Relaxed structures from a DFT study of Mg on Al's site at the antiphase boundary on (110) in RuAl (Pm-3m)

They can include metastable forms and reference structures, such as a clean host or a free molecule. Learned potentials proposed many of the starting structures, and made any amorphous part.

A guest at one site (Al65MgRu66), relaxed in r2SCAN:
132
Lattice="0 8.4377 0 -8.9495 0 0 -1.4916 0.5593 23.3739" pbc="T T T"
Ru -8.94 1.816 0.944
Ru -5.957 1.816 0.944
Ru -2.974 1.817 0.944
Al -7.449 3.927 0.941
Al -4.466 3.927 0.941
Al -1.483 3.927 0.941
Ru -8.941 6.036 0.944
Ru -5.957 6.036 0.944
Ru -2.974 6.035 0.944
Al -7.449 8.146 0.939
Al -4.465 8.146 0.94
Al -1.484 8.146 0.94
Ru -8.939 3.932 3.048
Ru -5.956 3.932 3.048
Ru -2.973 3.932 3.047
Ru -8.939 8.151 3.045
Ru -5.955 8.151 3.045
Ru -2.973 8.151 3.047
Al -7.448 1.824 3.052
Al -4.464 1.824 3.053
Al -1.482 1.823 3.053
Al -7.448 6.042 3.053
Al -4.464 6.042 3.054
Al -1.482 6.042 3.054
Ru -8.938 1.828 5.154
Ru -5.957 1.828 5.155
Ru -2.972 1.829 5.155
Al -7.448 3.935 5.16
Al -4.465 3.936 5.158
Al -1.481 3.936 5.158
Ru -8.938 6.046 5.157
Ru -5.957 6.046 5.157
Ru -2.973 6.047 5.158
Al -7.448 8.154 5.152
Al -4.464 8.154 5.16
Al -1.483 8.154 5.159
Ru -8.955 8.157 7.248
Ru -5.943 8.157 7.248
Al -7.449 1.82 7.264
Al -4.461 1.827 7.251
Al -1.486 1.827 7.251
Ru -8.941 3.936 7.267
Ru -5.956 3.936 7.267
Ru -2.974 3.938 7.273
Al -4.468 6.043 7.256
Al -1.48 6.043 7.256
Al -7.449 6.052 7.267
Ru -2.974 8.151 7.277
Al -7.447 3.963 9.304
Al -4.454 3.973 9.311
Al -1.492 3.973 9.311
Al -4.474 8.186 9.31
Al -1.472 8.186 9.31
Mg -7.448 8.207 9.381
Ru -2.973 1.843 9.475
Ru -8.975 1.901 9.472
Ru -5.92 1.9 9.471
Ru -8.95 6.025 9.487
Ru -5.947 6.025 9.486
Ru -2.973 6.067 9.475
Ru -7.453 2.326 11.563
Ru -4.463 2.345 11.584
Ru -1.495 2.345 11.584
Ru -7.454 6.54 11.597
Ru -4.475 6.57 11.579
Ru -1.483 6.57 11.579
Al -8.947 4.43 11.729
Al -5.96 4.43 11.729
Al -2.979 4.452 11.735
Al -2.979 8.66 11.731
Al -8.956 8.665 11.759
Al -5.951 8.665 11.759
Al -8.943 2.364 13.794
Al -5.963 2.364 13.794
Al -2.978 2.37 13.8
Ru -7.453 4.468 13.77
Ru -4.471 4.475 13.771
Ru -1.485 4.475 13.77
Al -8.948 6.584 13.801
Al -5.958 6.585 13.801
Al -2.978 6.584 13.796
Ru -7.453 8.689 13.781
Ru -4.464 8.695 13.779
Ru -1.491 8.695 13.779
Ru -7.454 2.363 15.89
Ru -4.473 2.363 15.892
Ru -1.486 2.363 15.892
Al -8.945 4.473 15.887
Al -5.962 4.473 15.887
Al -2.979 4.472 15.887
Ru -7.454 6.578 15.893
Ru -4.47 6.58 15.893
Ru -1.49 6.58 15.893
Al -8.946 8.691 15.891
Al -5.962 8.691 15.891
Al -2.979 8.693 15.895
Al -8.945 2.366 17.994
Al -5.963 2.367 17.994
Al -2.979 2.366 17.994
Ru -7.455 4.477 18.001
Ru -4.471 4.477 18.001
Ru -1.488 4.476 18.001
Al -8.946 6.585 17.995
Al -5.963 6.585 17.995
Al -2.979 6.586 17.996
Ru -7.455 8.695 18.001
Ru -4.472 8.696 18.002
Ru -1.488 8.696 18.002
Ru -7.453 2.374 20.104
Ru -4.47 2.374 20.104
Ru -1.487 2.374 20.104
Al -8.944 4.482 20.107
Al -5.961 4.482 20.107
Al -2.978 4.482 20.107
Ru -7.454 6.592 20.104
Ru -4.471 6.592 20.105
Ru -1.487 6.592 20.105
Al -8.944 8.701 20.107
Al -5.962 8.701 20.107
Al -2.978 8.701 20.107
Al -8.943 2.375 22.211
Al -5.959 2.375 22.211
Al -2.976 2.375 22.211
Ru -7.451 4.484 22.211
Ru -4.468 4.484 22.211
Ru -1.485 4.484 22.211
Al -8.942 6.593 22.212
Al -5.96 6.593 22.211
Al -2.976 6.593 22.211
Ru -7.451 8.703 22.21
Ru -4.468 8.703 22.21
Ru -1.485 8.703 22.21

A guest at one site (Al65MgRu66), relaxed in r2SCAN:
132
Lattice="0 8.4377 0 -8.9495 0 0 -1.4916 0.5593 23.3739" pbc="T T T"
Ru -8.941 1.811 0.94
Ru -5.955 1.811 0.94
Ru -2.973 1.811 0.937
Al -7.449 3.922 0.939
Al -4.466 3.922 0.939
Al -1.483 3.922 0.939
Ru -8.94 6.03 0.943
Ru -5.957 6.03 0.943
Ru -2.974 6.03 0.942
Al -7.449 8.141 0.94
Al -4.466 8.14 0.94
Al -1.483 8.141 0.94
Al -7.447 1.814 3.043
Al -4.456 1.814 3.045
Al -1.49 1.814 3.045
Ru -8.938 3.924 3.046
Ru -5.956 3.924 3.046
Ru -2.972 3.925 3.044
Ru -8.938 8.14 3.047
Ru -5.956 8.14 3.047
Ru -2.972 8.139 3.045
Al -7.448 6.033 3.05
Al -4.464 6.033 3.051
Al -1.482 6.033 3.051
Ru -8.964 1.814 5.121
Ru -5.931 1.813 5.121
Ru -2.973 1.814 5.164
Al -7.448 3.909 5.171
Al -4.459 3.925 5.157
Al -1.488 3.925 5.157
Ru -8.937 6.033 5.15
Ru -5.958 6.033 5.151
Ru -2.973 6.033 5.156
Al -4.46 8.135 5.158
Al -1.487 8.136 5.159
Al -7.448 8.151 5.174
Mg -7.449 1.805 7.272
Al -4.482 1.804 7.262
Al -1.467 1.804 7.262
Ru -2.974 3.911 7.281
Ru -8.964 3.954 7.277
Ru -5.933 3.955 7.277
Al -7.449 6.023 7.256
Al -4.454 6.023 7.257
Al -1.494 6.023 7.257
Ru -8.966 8.094 7.279
Ru -5.932 8.094 7.279
Ru -2.974 8.14 7.281
Al -7.448 3.939 9.306
Al -4.461 3.951 9.323
Al -1.486 3.951 9.323
Al -7.448 8.174 9.311
Al -4.462 8.166 9.322
Al -1.484 8.166 9.323
Ru -8.961 1.829 9.516
Ru -5.935 1.829 9.515
Ru -2.973 1.826 9.487
Ru -8.939 6.043 9.483
Ru -5.957 6.043 9.484
Ru -2.973 6.044 9.48
Ru -7.454 2.364 11.593
Ru -4.466 2.367 11.591
Ru -1.493 2.366 11.591
Ru -7.454 6.582 11.576
Ru -4.473 6.583 11.579
Ru -1.486 6.583 11.578
Al -8.944 4.459 11.733
Al -5.964 4.459 11.733
Al -2.98 4.465 11.737
Al -8.946 8.677 11.737
Al -5.963 8.677 11.737
Al -2.98 8.678 11.736
Al -8.945 2.386 13.801
Al -5.96 2.387 13.801
Al -2.978 2.387 13.804
Ru -7.453 4.494 13.772
Ru -4.47 4.495 13.773
Ru -1.486 4.495 13.773
Al -8.944 6.605 13.795
Al -5.962 6.605 13.795
Al -2.978 6.605 13.796
Ru -7.453 8.713 13.773
Ru -4.469 8.712 13.773
Ru -1.487 8.712 13.773
Ru -7.454 2.376 15.893
Ru -4.471 2.376 15.894
Ru -1.487 2.376 15.893
Al -8.945 4.488 15.888
Al -5.962 4.488 15.888
Al -2.979 4.488 15.888
Ru -7.454 6.596 15.891
Ru -4.471 6.595 15.891
Ru -1.488 6.595 15.891
Al -8.945 8.707 15.888
Al -5.962 8.707 15.888
Al -2.979 8.707 15.888
Al -8.945 2.377 17.994
Al -5.963 2.377 17.994
Al -2.979 2.377 17.994
Ru -7.455 4.487 17.999
Ru -4.471 4.488 18
Ru -1.488 4.488 17.999
Al -8.945 6.596 17.993
Al -5.963 6.596 17.993
Al -2.979 6.596 17.993
Ru -7.455 8.706 17.999
Ru -4.471 8.706 18
Ru -1.488 8.706 18
Ru -7.454 2.38 20.102
Ru -4.47 2.38 20.102
Ru -1.487 2.379 20.102
Al -8.944 4.488 20.105
Al -5.962 4.488 20.105
Al -2.977 4.488 20.105
Ru -7.454 6.598 20.103
Ru -4.47 6.598 20.103
Ru -1.487 6.598 20.103
Al -8.944 8.707 20.105
Al -5.962 8.707 20.105
Al -2.978 8.707 20.105
Al -8.942 2.375 22.209
Al -5.959 2.375 22.207
Al -2.976 2.375 22.207
Ru -7.451 4.484 22.209
Ru -4.468 4.485 22.208
Ru -1.484 4.484 22.209
Al -8.942 6.594 22.21
Al -5.96 6.594 22.21
Al -2.976 6.594 22.209
Ru -7.451 8.703 22.21
Ru -4.468 8.703 22.209
Ru -1.485 8.703 22.21

A guest at one site (Al65MgRu66), relaxed in r2SCAN:
132
Lattice="0 8.4377 0 -8.9495 0 0 -1.4916 0.5593 23.3739" pbc="T T T"
Ru -8.939 1.813 0.942
Ru -5.958 1.813 0.943
Ru -2.974 1.814 0.938
Al -7.449 3.922 0.939
Al -4.466 3.922 0.939
Al -1.482 3.922 0.939
Ru -8.939 6.029 0.942
Ru -5.958 6.029 0.943
Ru -2.973 6.029 0.938
Al -7.449 8.141 0.932
Al -4.457 8.141 0.93
Al -1.491 8.141 0.93
Al -4.457 1.82 3.049
Al -1.489 1.819 3.049
Ru -8.937 3.923 3.044
Ru -5.958 3.923 3.044
Ru -2.972 3.923 3.045
Al -4.457 6.028 3.049
Al -1.489 6.028 3.049
Ru -8.968 8.142 3.011
Ru -5.927 8.142 3.011
Al -7.448 1.802 3.066
Al -7.448 6.045 3.066
Ru -2.973 8.142 3.053
Ru -2.973 1.808 5.162
Ru -8.967 1.852 5.16
Ru -5.928 1.852 5.161
Al -7.448 3.923 5.165
Al -4.45 3.923 5.165
Al -1.497 3.922 5.165
Ru -8.967 5.997 5.161
Ru -5.928 5.997 5.161
Ru -2.973 6.042 5.162
Mg -7.448 8.142 5.166
Al -4.482 8.141 5.168
Al -1.465 8.141 5.168
Al -7.449 6.034 7.249
Al -7.449 1.797 7.251
Al -4.462 1.808 7.267
Al -1.487 1.808 7.267
Ru -8.94 3.917 7.287
Ru -5.958 3.917 7.287
Ru -2.974 3.917 7.288
Al -4.461 6.023 7.266
Al -1.487 6.023 7.266
Ru -8.962 8.135 7.323
Ru -5.937 8.136 7.323
Ru -2.974 8.137 7.283
Al -7.447 3.951 9.321
Al -4.467 3.951 9.323
Al -1.479 3.951 9.323
Al -7.448 8.171 9.334
Al -4.457 8.171 9.331
Al -1.489 8.171 9.331
Ru -8.938 1.832 9.484
Ru -5.956 1.832 9.484
Ru -2.972 1.831 9.483
Ru -8.939 6.044 9.483
Ru -5.956 6.044 9.484
Ru -2.973 6.043 9.481
Ru -7.454 2.362 11.579
Ru -4.472 2.363 11.579
Ru -1.487 2.363 11.579
Ru -7.454 6.583 11.578
Ru -4.472 6.583 11.578
Ru -1.487 6.583 11.578
Al -8.945 4.459 11.734
Al -5.963 4.459 11.734
Al -2.979 4.459 11.734
Al -8.946 8.679 11.737
Al -5.962 8.679 11.737
Al -2.979 8.679 11.738
Al -8.944 2.384 13.795
Al -5.961 2.384 13.795
Al -2.978 2.384 13.795
Ru -7.453 4.492 13.77
Ru -4.47 4.492 13.77
Ru -1.486 4.492 13.77
Al -8.944 6.603 13.794
Al -5.961 6.603 13.794
Al -2.978 6.603 13.794
Ru -7.452 8.711 13.771
Ru -4.469 8.711 13.772
Ru -1.486 8.711 13.772
Ru -7.454 2.375 15.889
Ru -4.471 2.375 15.889
Ru -1.488 2.375 15.889
Al -8.945 4.487 15.886
Al -5.962 4.487 15.886
Al -2.979 4.486 15.886
Ru -7.454 6.593 15.888
Ru -4.471 6.593 15.889
Ru -1.488 6.593 15.888
Al -8.945 8.705 15.886
Al -5.962 8.705 15.886
Al -2.978 8.705 15.886
Al -8.945 2.376 17.991
Al -5.963 2.376 17.991
Al -2.979 2.376 17.991
Ru -7.455 4.486 17.998
Ru -4.471 4.486 17.998
Ru -1.488 4.486 17.998
Al -8.945 6.595 17.991
Al -5.963 6.595 17.991
Al -2.979 6.595 17.991
Ru -7.455 8.705 17.997
Ru -4.471 8.705 17.997
Ru -1.488 8.705 17.997
Ru -7.454 2.379 20.101
Ru -4.471 2.379 20.1
Ru -1.487 2.379 20.101
Al -8.944 4.487 20.104
Al -5.962 4.487 20.104
Al -2.977 4.487 20.104
Ru -7.454 6.598 20.101
Ru -4.471 6.597 20.1
Ru -1.487 6.598 20.101
Al -8.944 8.706 20.102
Al -5.962 8.706 20.101
Al -2.977 8.706 20.101
Al -8.943 2.375 22.208
Al -5.96 2.375 22.208
Al -2.975 2.375 22.207
Ru -7.451 4.484 22.209
Ru -4.468 4.484 22.208
Ru -1.484 4.484 22.209
Al -8.942 6.594 22.208
Al -5.96 6.593 22.207
Al -2.975 6.593 22.207
Ru -7.451 8.703 22.205
Ru -4.468 8.703 22.202
Ru -1.485 8.703 22.205

A guest at one site (Al65MgRu66), relaxed in r2SCAN:
132
Lattice="0 8.4377 0 -8.9495 0 0 -1.4916 0.5593 23.3739" pbc="T T T"
Ru -8.968 1.848 0.946
Ru -5.927 1.848 0.946
Ru -2.973 1.804 0.946
Al -7.449 3.922 0.943
Al -4.449 3.922 0.944
Al -1.499 3.922 0.944
Ru -8.968 5.994 0.947
Ru -5.928 5.993 0.946
Ru -2.973 6.039 0.946
Mg -7.448 8.141 0.946
Al -4.483 8.141 0.944
Al -1.465 8.141 0.943
Al -7.447 1.803 3.048
Al -7.447 6.047 3.049
Al -4.457 1.821 3.066
Al -1.488 1.821 3.066
Ru -8.936 3.925 3.057
Ru -5.957 3.925 3.057
Ru -2.972 3.925 3.058
Al -4.457 6.029 3.066
Al -1.488 6.029 3.066
Ru -8.968 8.143 3.094
Ru -5.925 8.144 3.094
Ru -2.971 8.143 3.051
Ru -8.937 1.82 5.166
Ru -5.957 1.819 5.166
Ru -2.972 1.82 5.17
Al -7.447 3.925 5.169
Al -4.465 3.925 5.17
Al -1.48 3.925 5.169
Ru -8.937 6.035 5.166
Ru -5.956 6.035 5.166
Ru -2.972 6.034 5.17
Al -7.448 8.143 5.177
Al -4.456 8.144 5.18
Al -1.489 8.144 5.18
Al -7.448 1.808 7.262
Al -4.466 1.808 7.262
Al -1.481 1.808 7.262
Ru -8.94 3.919 7.285
Ru -5.957 3.919 7.286
Ru -2.973 3.919 7.286
Al -7.448 6.027 7.261
Al -4.466 6.027 7.262
Al -1.481 6.027 7.262
Ru -8.94 8.138 7.289
Ru -5.956 8.138 7.289
Ru -2.973 8.138 7.292
Al -7.447 3.952 9.322
Al -4.464 3.952 9.322
Al -1.481 3.952 9.321
Al -7.447 8.171 9.323
Al -4.464 8.171 9.325
Al -1.48 8.171 9.325
Ru -8.938 1.829 9.479
Ru -5.955 1.829 9.478
Ru -2.972 1.83 9.479
Ru -8.938 6.048 9.479
Ru -5.955 6.048 9.478
Ru -2.972 6.048 9.479
Ru -7.455 2.362 11.575
Ru -4.472 2.362 11.575
Ru -1.488 2.362 11.575
Ru -7.455 6.581 11.575
Ru -4.472 6.581 11.575
Ru -1.488 6.581 11.575
Al -8.946 4.458 11.732
Al -5.963 4.458 11.732
Al -2.98 4.458 11.732
Al -8.946 8.677 11.732
Al -5.963 8.677 11.732
Al -2.98 8.677 11.732
Al -8.945 2.383 13.791
Al -5.962 2.383 13.791
Al -2.979 2.383 13.791
Ru -7.453 4.491 13.767
Ru -4.47 4.491 13.767
Ru -1.487 4.491 13.767
Al -8.945 6.602 13.791
Al -5.962 6.602 13.791
Al -2.979 6.602 13.791
Ru -7.454 8.71 13.766
Ru -4.47 8.71 13.766
Ru -1.487 8.71 13.766
Ru -7.455 2.373 15.885
Ru -4.472 2.374 15.885
Ru -1.488 2.373 15.885
Al -8.946 4.485 15.883
Al -5.963 4.485 15.883
Al -2.979 4.485 15.883
Ru -7.455 6.592 15.886
Ru -4.472 6.591 15.885
Ru -1.488 6.592 15.886
Al -8.946 8.704 15.881
Al -5.963 8.704 15.88
Al -2.979 8.704 15.88
Al -8.946 2.374 17.988
Al -5.964 2.375 17.988
Al -2.979 2.375 17.987
Ru -7.456 4.484 17.996
Ru -4.472 4.484 17.995
Ru -1.488 4.484 17.995
Al -8.946 6.594 17.988
Al -5.964 6.593 17.988
Al -2.979 6.593 17.988
Ru -7.455 8.703 17.991
Ru -4.472 8.703 17.989
Ru -1.489 8.703 17.991
Ru -7.455 2.38 20.099
Ru -4.471 2.381 20.095
Ru -1.487 2.38 20.099
Al -8.945 4.486 20.102
Al -5.963 4.486 20.101
Al -2.977 4.486 20.101
Ru -7.455 6.595 20.099
Ru -4.471 6.595 20.096
Ru -1.487 6.595 20.099
Al -8.944 8.705 20.093
Al -5.954 8.705 20.091
Al -2.986 8.705 20.092
Al -8.943 2.363 22.221
Al -5.953 2.38 22.203
Al -2.982 2.379 22.204
Ru -7.452 4.485 22.206
Ru -4.468 4.484 22.205
Ru -1.483 4.484 22.206
Al -8.943 6.605 22.221
Al -5.953 6.589 22.204
Al -2.982 6.589 22.204
Ru -7.423 8.703 22.17
Ru -4.468 8.703 22.211
Ru -1.512 8.703 22.17

A guest at one site (Al65MgRu66), relaxed in r2SCAN:
132
Lattice="0 8.4377 0 -8.9495 0 0 -1.4916 0.5593 23.3739" pbc="T T T"
Ru -2.973 1.812 0.946
Al -7.449 3.91 0.934
Al -7.449 8.154 0.934
Ru -8.968 1.812 0.989
Ru -5.928 1.812 0.989
Al -4.459 3.928 0.952
Al -1.489 3.928 0.952
Ru -8.938 6.031 0.952
Ru -5.959 6.031 0.953
Ru -2.973 6.031 0.953
Al -4.459 8.136 0.952
Al -1.489 8.136 0.952
Al -7.447 1.816 3.071
Al -4.456 1.816 3.073
Al -1.489 1.816 3.073
Ru -8.937 3.926 3.055
Ru -5.956 3.926 3.055
Ru -2.972 3.927 3.059
Al -7.447 6.035 3.063
Al -4.465 6.034 3.063
Al -1.48 6.035 3.063
Ru -8.937 8.141 3.055
Ru -5.956 8.142 3.056
Ru -2.972 8.141 3.059
Ru -8.939 1.817 5.169
Ru -5.955 1.817 5.169
Ru -2.972 1.817 5.172
Al -7.448 3.924 5.169
Al -4.465 3.924 5.169
Al -1.481 3.924 5.169
Ru -8.939 6.036 5.166
Ru -5.956 6.036 5.166
Ru -2.972 6.036 5.166
Al -7.448 8.143 5.169
Al -4.465 8.143 5.169
Al -1.481 8.143 5.169
Al -7.449 1.808 7.262
Al -4.466 1.808 7.263
Al -1.482 1.808 7.263
Ru -8.94 3.919 7.284
Ru -5.957 3.919 7.285
Ru -2.974 3.919 7.285
Al -7.449 6.027 7.261
Al -4.465 6.027 7.261
Al -1.482 6.027 7.261
Ru -8.94 8.137 7.284
Ru -5.957 8.137 7.285
Ru -2.974 8.137 7.285
Al -7.447 3.951 9.32
Al -4.464 3.952 9.32
Al -1.481 3.951 9.32
Al -7.447 8.17 9.32
Al -4.464 8.17 9.32
Al -1.481 8.17 9.32
Ru -8.938 1.828 9.477
Ru -5.956 1.828 9.478
Ru -2.972 1.828 9.477
Ru -8.939 6.048 9.477
Ru -5.956 6.047 9.477
Ru -2.972 6.047 9.477
Ru -7.455 2.362 11.572
Ru -4.471 2.362 11.572
Ru -1.488 2.362 11.572
Ru -7.454 6.581 11.573
Ru -4.471 6.581 11.572
Ru -1.488 6.581 11.573
Al -8.946 4.458 11.73
Al -5.963 4.458 11.73
Al -2.98 4.458 11.73
Al -8.946 8.677 11.73
Al -5.963 8.677 11.73
Al -2.98 8.677 11.73
Al -8.945 2.383 13.788
Al -5.962 2.383 13.787
Al -2.978 2.383 13.787
Ru -7.454 4.491 13.765
Ru -4.47 4.491 13.765
Ru -1.487 4.491 13.765
Al -8.945 6.602 13.789
Al -5.961 6.602 13.789
Al -2.979 6.602 13.789
Ru -7.453 8.709 13.765
Ru -4.47 8.709 13.765
Ru -1.487 8.709 13.765
Ru -7.454 2.374 15.88
Ru -4.471 2.373 15.878
Ru -1.489 2.373 15.88
Al -8.946 4.485 15.881
Al -5.963 4.485 15.881
Al -2.979 4.485 15.881
Ru -7.455 6.592 15.884
Ru -4.471 6.592 15.884
Ru -1.488 6.592 15.884
Al -8.946 8.704 15.881
Al -5.963 8.704 15.881
Al -2.979 8.704 15.881
Al -8.946 2.375 17.979
Al -5.954 2.375 17.977
Al -2.988 2.375 17.977
Ru -7.456 4.487 17.995
Ru -4.471 4.487 17.991
Ru -1.488 4.487 17.994
Al -8.946 6.594 17.987
Al -5.963 6.594 17.987
Al -2.979 6.594 17.987
Ru -7.456 8.702 17.995
Ru -4.471 8.702 17.991
Ru -1.487 8.702 17.994
Ru -7.425 2.379 20.061
Ru -4.471 2.379 20.104
Ru -1.516 2.379 20.061
Al -8.945 4.475 20.115
Al -5.955 4.492 20.098
Al -2.985 4.492 20.098
Ru -7.456 6.598 20.097
Ru -4.471 6.597 20.097
Ru -1.485 6.598 20.097
Al -8.945 8.718 20.115
Al -5.955 8.701 20.098
Al -2.985 8.701 20.098
Mg -8.942 2.375 22.212
Al -5.977 2.375 22.212
Al -2.958 2.375 22.212
Ru -7.422 4.521 22.211
Ru -4.468 4.476 22.212
Ru -1.513 4.521 22.212
Al -8.942 6.594 22.212
Al -5.943 6.594 22.212
Al -2.992 6.594 22.212
Ru -7.422 8.666 22.212
Ru -4.468 8.712 22.212
Ru -1.513 8.666 22.212
